Relaxed surfaces of K2Si2O5 (Ibam)

Miller indices refer to the conventional cell with roughly a = 17.8 Å, b = 12.7 Å, c = 5.3 Å. A slab's termination, or an adsorbate's site, needn't be the most stable one. Unless it was free, the lattice is the bulk crystal's, which may come from another functional.

A (110) slab (32 K, 80 O and 32 Si atoms), relaxed in r2SCAN:
144
Lattice="10.597 0 0 2.6492 10.948 0 0 0 36.0568" pbc="T T F"
K 2.616 5.283 7.878
K 7.915 5.283 7.878
O 5.266 5.161 8.438
O 10.565 5.161 8.438
K 2.612 0.25 8.751
K 7.911 0.25 8.751
O 5.274 0.246 9.209
O 10.572 0.246 9.209
O 5.398 2.845 9.772
O 10.696 2.845 9.772
K 5.248 7.612 9.807
K 10.546 7.612 9.807
Si 5.205 4.458 9.865
Si 10.503 4.458 9.865
O 2.59 7.029 9.884
O 7.889 7.029 9.884
Si 5.22 1.336 10.363
Si 10.518 1.336 10.363
O 3.742 4.733 10.58
O 9.04 4.733 10.58
O 6.391 5.05 10.852
O 11.689 5.05 10.852
Si 2.547 5.809 10.915
Si 7.845 5.809 10.915
O 3.761 1.295 11.131
O 9.059 1.295 11.131
O 5.274 9.842 11.36
O 10.572 9.842 11.36
O 1.124 1.092 11.462
O 6.422 1.092 11.462
K 2.626 9.21 11.52
K 7.925 9.21 11.52
Si 2.569 0.419 11.839
Si 7.868 0.419 11.839
O 2.764 6.382 12.419
O 8.062 6.382 12.419
O 2.759 0.505 13.451
O 8.057 0.505 13.451
Si 2.568 6.664 14.01
Si 7.867 6.664 14.01
K 5.289 8.761 14.069
K 10.587 8.761 14.069
O 2.651 8.225 14.302
O 7.949 8.225 14.302
O 6.39 6.072 14.424
O 11.689 6.072 14.424
O 3.739 5.823 14.79
O 9.038 5.823 14.79
Si 2.583 1.052 14.976
Si 7.881 1.052 14.976
O 1.135 1.815 15.058
O 6.434 1.815 15.058
O 3.784 2.124 15.274
O 9.082 2.124 15.274
Si 5.214 5.677 15.495
Si 10.513 5.677 15.495
Si 5.234 2.488 15.949
Si 10.533 2.488 15.949
O 5.408 4.106 15.886
O 10.707 4.106 15.886
O 5.289 10.764 15.982
O 10.587 10.764 15.982
K 2.64 10.191 16.194
K 7.938 10.191 16.194
O 5.291 6.565 16.813
O 10.59 6.565 16.813
K 2.624 6.488 17.385
K 7.922 6.488 17.385
O 5.295 1.994 17.464
O 10.593 1.994 17.464
K 5.3 8.991 17.986
K 10.598 8.991 17.986
K 2.648 1.957 18.07
K 7.947 1.957 18.07
O 2.653 8.954 18.592
O 7.951 8.954 18.592
K 5.324 4.46 18.672
K 10.622 4.46 18.672
O 2.656 4.383 19.244
O 7.955 4.383 19.244
K 5.308 0.757 19.863
K 10.606 0.757 19.863
O 2.659 0.184 20.075
O 7.957 0.184 20.075
Si 2.714 8.46 20.108
Si 8.012 8.46 20.108
O 2.539 6.842 20.171
O 7.838 6.842 20.171
Si 2.733 5.271 20.562
Si 8.032 5.271 20.562
O 4.164 8.824 20.783
O 9.462 8.824 20.783
O 6.813 9.133 20.998
O 12.111 9.133 20.998
Si 5.365 9.896 21.081
Si 10.663 9.896 21.081
O 4.208 5.125 21.267
O 9.507 5.125 21.267
O 1.558 4.876 21.633
O 6.856 4.876 21.633
O 5.297 2.723 21.755
O 10.596 2.723 21.755
K 2.659 2.187 21.988
K 7.957 2.187 21.988
Si 5.38 4.284 22.047
Si 10.678 4.284 22.047
O 5.189 10.443 22.606
O 10.488 10.443 22.606
O 5.184 4.566 23.638
O 10.483 4.566 23.638
Si 5.379 10.529 24.218
Si 10.677 10.529 24.218
K 5.322 1.738 24.536
K 10.62 1.738 24.536
O 6.824 9.856 24.595
O 12.122 9.856 24.595
O 2.674 1.106 24.697
O 7.972 1.106 24.697
O 4.187 9.653 24.926
O 9.486 9.653 24.926
Si 5.401 5.139 25.142
Si 10.699 5.139 25.142
O 1.557 5.898 25.205
O 6.856 5.898 25.205
O 4.206 6.215 25.477
O 9.505 6.215 25.477
Si 2.728 9.612 25.694
Si 8.026 9.612 25.694
O 5.357 3.919 26.173
O 10.656 3.919 26.173
Si 2.743 6.49 26.192
Si 8.041 6.49 26.192
K 2.7 3.336 26.25
K 7.999 3.336 26.25
O 2.55 8.103 26.285
O 7.849 8.103 26.285
O 2.674 10.702 26.848
O 7.972 10.702 26.848
K 5.336 10.698 27.306
K 10.634 10.698 27.306
O 2.681 5.787 27.619
O 7.98 5.787 27.619
K 5.332 5.665 28.179
K 10.63 5.665 28.179

A (001) slab (32 K, 80 O and 32 Si atoms), relaxed in r2SCAN with the first 64 atoms held:
144
Lattice="12.3953 0 0 0 18.0497 0 0 0 26.157" pbc="T T F"
Si 3.114 0.876 11.754
O 1.578 1.303 11.754
K 11.319 1.622 11.754
O 4.044 2.211 11.754
Si 5.297 3.25 11.754
K 1.957 4.042 11.754
O 10.936 4.285 11.754
O 4.739 4.739 11.754
K 8.155 4.982 11.754
Si 11.494 5.775 11.754
O 10.242 6.814 11.754
K 5.121 7.403 11.754
O 7.776 7.721 11.754
Si 9.312 8.149 11.754
Si 3.083 9.901 11.754
O 4.619 10.328 11.754
K 7.274 10.647 11.754
O 2.154 11.235 11.754
Si 0.901 12.275 11.754
K 4.24 13.067 11.754
O 7.657 13.31 11.754
O 1.459 13.764 11.754
K 10.438 14.007 11.754
Si 7.099 14.8 11.754
O 8.351 15.839 11.754
K 1.077 16.428 11.754
O 10.817 16.746 11.754
Si 9.281 17.174 11.754
O 3.495 0 13.078
O 8.901 0 13.078
O 6.198 2.937 13.078
O 0 6.088 13.078
O 2.703 9.025 13.078
O 9.692 9.025 13.078
O 0 11.961 13.078
O 6.198 15.113 13.078
Si 9.281 0.876 14.403
O 10.817 1.303 14.403
K 1.077 1.622 14.403
O 8.351 2.211 14.403
Si 7.099 3.25 14.403
K 10.438 4.042 14.403
O 1.459 4.285 14.403
O 7.657 4.739 14.403
K 4.24 4.982 14.403
Si 0.901 5.775 14.403
O 2.154 6.814 14.403
K 7.274 7.403 14.403
O 4.619 7.721 14.403
Si 3.083 8.149 14.403
Si 9.312 9.901 14.403
O 7.776 10.328 14.403
K 5.121 10.647 14.403
O 10.242 11.235 14.403
Si 11.494 12.275 14.403
K 8.155 13.067 14.403
O 4.739 13.31 14.403
O 10.936 13.764 14.403
K 1.957 14.007 14.403
Si 5.297 14.8 14.403
O 4.044 15.839 14.403
K 11.319 16.428 14.403
O 1.578 16.746 14.403
Si 3.114 17.174 14.403
K 10.053 4.187 7.778
O 11.821 5.757 7.942
K 6.006 12.081 7.875
O 6.415 14.627 7.86
O 3.423 0.577 8.011
O 7.944 9.934 8.603
O 7.422 4.657 8.734
O 1.619 7.135 8.712
O 10.68 1.095 8.754
K 1.33 1.831 8.776
O 8.144 2.065 8.767
K 3.999 4.606 8.756
O 10.371 11.179 8.821
O 4.317 16.128 8.814
K 11.756 16.557 8.846
K 8.535 14.991 8.881
Si 6.948 3.197 9.048
Si 0.584 5.742 8.998
K 6.959 7.354 8.959
O 11.02 13.827 8.997
K 2.142 14.251 9.005
Si 5.342 14.856 9.027
Si 3.269 17.398 9.015
O 1.567 4.48 9.109
Si 11.51 12.346 9.135
O 1.749 16.8 9.055
O 4.299 7.302 9.167
Si 9.335 10.05 9.249
Si 9.244 1.054 9.299
O 4.481 13.516 9.271
Si 2.847 7.79 9.418
O 8.797 0.024 10.405
O 2.6 8.985 10.424
O 12.309 11.899 10.448
O 6.233 15.19 10.432
O 6.299 2.874 10.469
O 0.094 6.147 10.528
O 9.765 9.134 10.456
O 3.565 17.949 10.557
O 6.073 2.92 15.625
O 9.81 6.383 15.605
O 2.686 9.15 15.604
O 3.571 0.066 15.7
O 9.725 9.061 15.739
O 0.074 11.955 15.67
O 6.135 15.224 15.74
O 8.822 15.355 15.682
O 8.891 18.046 15.72
O 0.075 6.167 15.759
Si 11.1 5.96 16.613
Si 9.439 7.694 16.599
Si 7.469 14.99 16.647
Si 9.156 16.705 16.639
Si 3.311 1.218 16.763
O 4.174 4.36 16.838
O 1.934 13.515 16.847
O 4.53 10.558 16.929
O 1.843 1.637 17.028
Si 5.373 3.327 17.084
Si 3.097 9.815 17.066
Si 0.974 12.239 17.076
K 11.249 1.449 17.193
O 11.042 4.49 17.192
O 7.972 7.694 17.18
K 4.487 13.133 17.219
K 10.111 13.16 17.227
O 7.49 13.513 17.199
O 10.62 16.754 17.227
K 1.646 4.36 17.301
K 7.099 10.276 17.265
O 1.898 10.908 17.343
O 4.591 1.818 17.439
K 5.053 6.813 17.585
O 10.706 7.251 17.603
O 7.837 16.319 17.594
K 0.386 15.279 18.032
O 6.419 3.737 18.181
K 8.497 5.021 18.19
O 3.279 8.659 18.156
O 12.337 12.637 18.23

A (001) slab (32 K, 80 O and 32 Si atoms), relaxed in r2SCAN with the first 64 atoms held:
144
Lattice="12.3953 0 0 0 18.0497 0 0 0 26.157" pbc="T T F"
Si 3.114 0.876 11.754
O 1.578 1.303 11.754
K 11.319 1.622 11.754
O 4.044 2.211 11.754
Si 5.297 3.25 11.754
K 1.957 4.042 11.754
O 10.936 4.285 11.754
O 4.739 4.739 11.754
K 8.155 4.982 11.754
Si 11.494 5.775 11.754
O 10.242 6.814 11.754
K 5.121 7.403 11.754
O 7.776 7.721 11.754
Si 9.312 8.149 11.754
Si 3.083 9.901 11.754
O 4.619 10.328 11.754
K 7.274 10.647 11.754
O 2.154 11.235 11.754
Si 0.901 12.275 11.754
K 4.24 13.067 11.754
O 7.657 13.31 11.754
O 1.459 13.764 11.754
K 10.438 14.007 11.754
Si 7.099 14.8 11.754
O 8.351 15.839 11.754
K 1.077 16.428 11.754
O 10.817 16.746 11.754
Si 9.281 17.174 11.754
O 3.495 0 13.078
O 8.901 0 13.078
O 6.198 2.937 13.078
O 0 6.088 13.078
O 2.703 9.025 13.078
O 9.692 9.025 13.078
O 0 11.961 13.078
O 6.198 15.113 13.078
Si 9.281 0.876 14.403
O 10.817 1.303 14.403
K 1.077 1.622 14.403
O 8.351 2.211 14.403
Si 7.099 3.25 14.403
K 10.438 4.042 14.403
O 1.459 4.285 14.403
O 7.657 4.739 14.403
K 4.24 4.982 14.403
Si 0.901 5.775 14.403
O 2.154 6.814 14.403
K 7.274 7.403 14.403
O 4.619 7.721 14.403
Si 3.083 8.149 14.403
Si 9.312 9.901 14.403
O 7.776 10.328 14.403
K 5.121 10.647 14.403
O 10.242 11.235 14.403
Si 11.494 12.275 14.403
K 8.155 13.067 14.403
O 4.739 13.31 14.403
O 10.936 13.764 14.403
K 1.957 14.007 14.403
Si 5.297 14.8 14.403
O 4.044 15.839 14.403
K 11.319 16.428 14.403
O 1.578 16.746 14.403
Si 3.114 17.174 14.403
K 10.056 4.19 7.812
O 11.827 5.762 7.941
K 6.023 12.081 7.869
O 6.41 14.63 7.86
O 3.364 0.53 7.992
O 7.949 9.935 8.6
O 1.626 7.133 8.714
O 10.688 1.105 8.777
K 1.319 1.837 8.779
O 8.153 2.084 8.782
K 4.001 4.611 8.761
O 7.477 4.685 8.802
O 10.384 11.164 8.812
O 4.302 16.111 8.824
K 8.525 15.038 8.871
K 11.741 16.56 8.86
Si 6.951 3.225 9.049
Si 0.587 5.743 9
K 6.969 7.347 8.962
O 10.997 13.821 9.002
K 2.144 14.221 9.002
Si 5.339 14.847 9.03
Si 3.243 17.371 9.023
O 1.567 4.48 9.114
Si 11.5 12.346 9.14
O 1.733 16.755 9.095
O 4.306 7.311 9.167
Si 9.339 10.044 9.245
Si 9.246 1.068 9.312
O 4.489 13.5 9.273
Si 2.852 7.793 9.419
O 8.798 0.021 10.404
O 2.599 8.986 10.426
O 12.311 11.901 10.445
O 6.23 15.189 10.433
O 6.297 2.88 10.469
O 0.096 6.148 10.53
O 9.767 9.133 10.457
O 3.56 17.954 10.55
O 6.074 2.919 15.626
O 9.81 6.384 15.607
O 2.685 9.148 15.607
O 8.892 -0.001 15.723
O 3.571 0.065 15.702
O 9.725 9.061 15.739
O 0.075 11.957 15.67
O 6.132 15.224 15.743
O 8.82 15.357 15.68
O 0.076 6.166 15.761
Si 11.1 5.96 16.614
Si 9.439 7.695 16.599
Si 7.468 14.991 16.646
Si 9.156 16.705 16.638
Si 3.308 1.217 16.762
O 1.94 13.514 16.845
O 4.2 4.379 16.853
O 4.528 10.558 16.931
O 1.841 1.639 17.026
Si 5.383 3.324 17.086
Si 3.094 9.816 17.067
Si 0.977 12.239 17.074
K 11.24 1.457 17.19
O 11.041 4.491 17.195
O 7.972 7.695 17.18
K 4.496 13.135 17.217
K 10.12 13.195 17.225
O 7.493 13.513 17.197
O 10.62 16.748 17.226
K 1.657 4.368 17.302
K 7.107 10.29 17.26
O 1.891 10.905 17.345
O 4.585 1.824 17.437
K 5.066 6.85 17.554
O 10.706 7.252 17.604
O 7.838 16.318 17.595
K 0.401 15.293 18.016
O 6.435 3.711 18.188
K 8.501 5.026 18.195
O 3.274 8.658 18.157
O 12.344 12.652 18.228

A (010) slab (16 K, 40 O and 16 Si atoms), relaxed in r2SCAN:
72
Lattice="5.2985 0 0 0 18.0497 0 0 0 31.9995" pbc="T T F"
K 0 1.465 7.789
K 2.649 16.584 7.789
O 2.649 1.177 8.213
O 0 16.873 8.213
Si 2.649 0.879 9.782
Si 0 17.171 9.782
O 1.325 0 10.196
O 3.974 0 10.196
O 2.649 2.248 10.652
O 0 15.801 10.652
K 0 5.03 11.268
K 2.649 13.019 11.268
O 2.649 4.743 11.583
O 0 13.306 11.583
Si 2.649 3.203 11.97
Si 0 14.846 11.97
O 1.32 2.815 12.851
O 3.979 2.815 12.851
O 1.33 15.235 12.851
O 3.969 15.235 12.851
Si 0 3.199 13.733
Si 2.649 14.85 13.733
O 0 4.747 14.124
K 0 7.456 14.105
K 2.649 10.594 14.105
O 2.649 13.302 14.124
K 2.649 5.125 14.625
O 2.649 7.861 14.565
O 0 10.188 14.565
K 0 12.925 14.625
O 0 2.274 15.073
O 2.649 15.775 15.073
O 1.325 0 15.423
O 3.974 0 15.423
Si 0 0.85 15.874
Si 2.649 17.2 15.874
Si 2.649 8.175 16.126
Si 0 9.875 16.126
O 1.325 9.025 16.577
O 3.974 9.025 16.577
O 2.649 6.751 16.926
O 0 11.299 16.926
O 0 1.163 17.434
K 0 3.9 17.374
K 2.649 14.15 17.374
O 2.649 16.886 17.434
K 2.649 1.569 17.895
O 2.649 4.277 17.875
O 0 13.772 17.875
K 0 16.481 17.895
Si 2.649 5.826 18.267
Si 0 12.224 18.267
O 1.33 6.21 19.149
O 3.969 6.21 19.149
O 1.32 11.84 19.149
O 3.979 11.84 19.149
Si 0 5.822 20.03
Si 2.649 12.228 20.03
O 0 4.281 20.417
O 2.649 13.768 20.417
K 2.649 3.994 20.731
K 0 14.055 20.731
O 0 6.776 21.348
O 2.649 11.273 21.348
O 1.325 9.025 21.804
O 3.974 9.025 21.804
Si 0 8.146 22.218
Si 2.649 9.903 22.218
O 0 7.848 23.786
O 2.649 10.202 23.786
K 2.649 7.559 24.21
K 0 10.49 24.21

A (010) slab (24 K, 60 O and 24 Si atoms), relaxed in r2SCAN:
108
Lattice="5.2985 0 0 0 18.0497 0 0 0 38.1971" pbc="T T F"
K 0 1.467 7.775
K 2.649 16.583 7.775
O 2.649 1.17 8.2
O 0 16.879 8.2
Si 2.649 0.877 9.769
Si 0 17.173 9.769
O 1.325 0 10.188
O 3.974 0 10.188
O 2.649 2.253 10.632
O 0 15.797 10.632
K 0 5.024 11.279
K 2.649 13.026 11.279
O 2.649 4.742 11.58
O 0 13.308 11.58
Si 2.649 3.199 11.956
Si 0 14.85 11.956
O 1.318 2.805 12.832
O 3.98 2.805 12.832
O 1.331 15.244 12.832
O 3.967 15.244 12.832
Si 0 3.163 13.726
Si 2.649 14.887 13.726
K 0 7.454 14.128
K 2.649 10.596 14.128
O 0 4.703 14.162
O 2.649 13.346 14.162
O 2.649 7.837 14.596
O 0 10.213 14.596
K 2.649 5.084 14.657
K 0 12.965 14.657
O 0 2.213 15.043
O 2.649 15.836 15.043
O 1.325 0 15.588
O 3.974 0 15.588
Si 0 0.873 15.972
Si 2.649 17.177 15.972
Si 2.649 8.169 16.153
Si 0 9.88 16.153
O 1.325 9.025 16.589
O 3.974 9.025 16.589
K 0 4.032 17.046
O 2.649 6.781 16.996
O 0 11.269 16.996
K 2.649 14.018 17.046
O 0 1.302 17.506
O 2.649 4.219 17.52
O 0 13.831 17.52
O 2.649 16.747 17.506
K 2.649 1.608 18.021
K 0 16.441 18.021
Si 2.649 5.663 18.177
Si 0 12.387 18.177
O 1.325 5.917 19.099
O 3.974 5.917 19.099
O 1.325 12.133 19.099
O 3.974 12.133 19.099
Si 0 5.663 20.02
Si 2.649 12.387 20.02
K 0 1.608 20.176
K 2.649 16.441 20.176
O 2.649 1.302 20.691
O 0 4.219 20.677
O 2.649 13.831 20.677
O 0 16.747 20.691
K 2.649 4.032 21.152
O 0 6.781 21.201
O 2.649 11.269 21.201
K 0 14.018 21.152
O 1.325 9.025 21.608
O 3.974 9.025 21.608
Si 0 8.169 22.044
Si 2.649 9.88 22.044
Si 2.649 0.873 22.225
Si 0 17.177 22.225
O 1.325 0 22.609
O 3.974 0 22.609
O 2.649 2.213 23.154
O 0 15.836 23.154
K 0 5.084 23.54
K 2.649 12.965 23.54
O 0 7.837 23.602
O 2.649 10.213 23.602
O 2.649 4.703 24.035
O 0 13.346 24.035
K 2.649 7.454 24.069
K 0 10.596 24.069
Si 2.649 3.163 24.471
Si 0 14.887 24.471
O 1.331 2.805 25.365
O 3.967 2.805 25.365
O 1.318 15.244 25.365
O 3.98 15.244 25.365
Si 0 3.199 26.241
Si 2.649 14.85 26.241
O 0 4.742 26.617
O 2.649 13.308 26.617
K 2.649 5.024 26.918
K 0 13.026 26.918
O 0 2.253 27.566
O 2.649 15.797 27.566
O 1.325 0 28.01
O 3.974 0 28.01
Si 0 0.877 28.428
Si 2.649 17.173 28.428
O 0 1.17 29.997
O 2.649 16.879 29.997
K 2.649 1.467 30.422
K 0 16.583 30.422
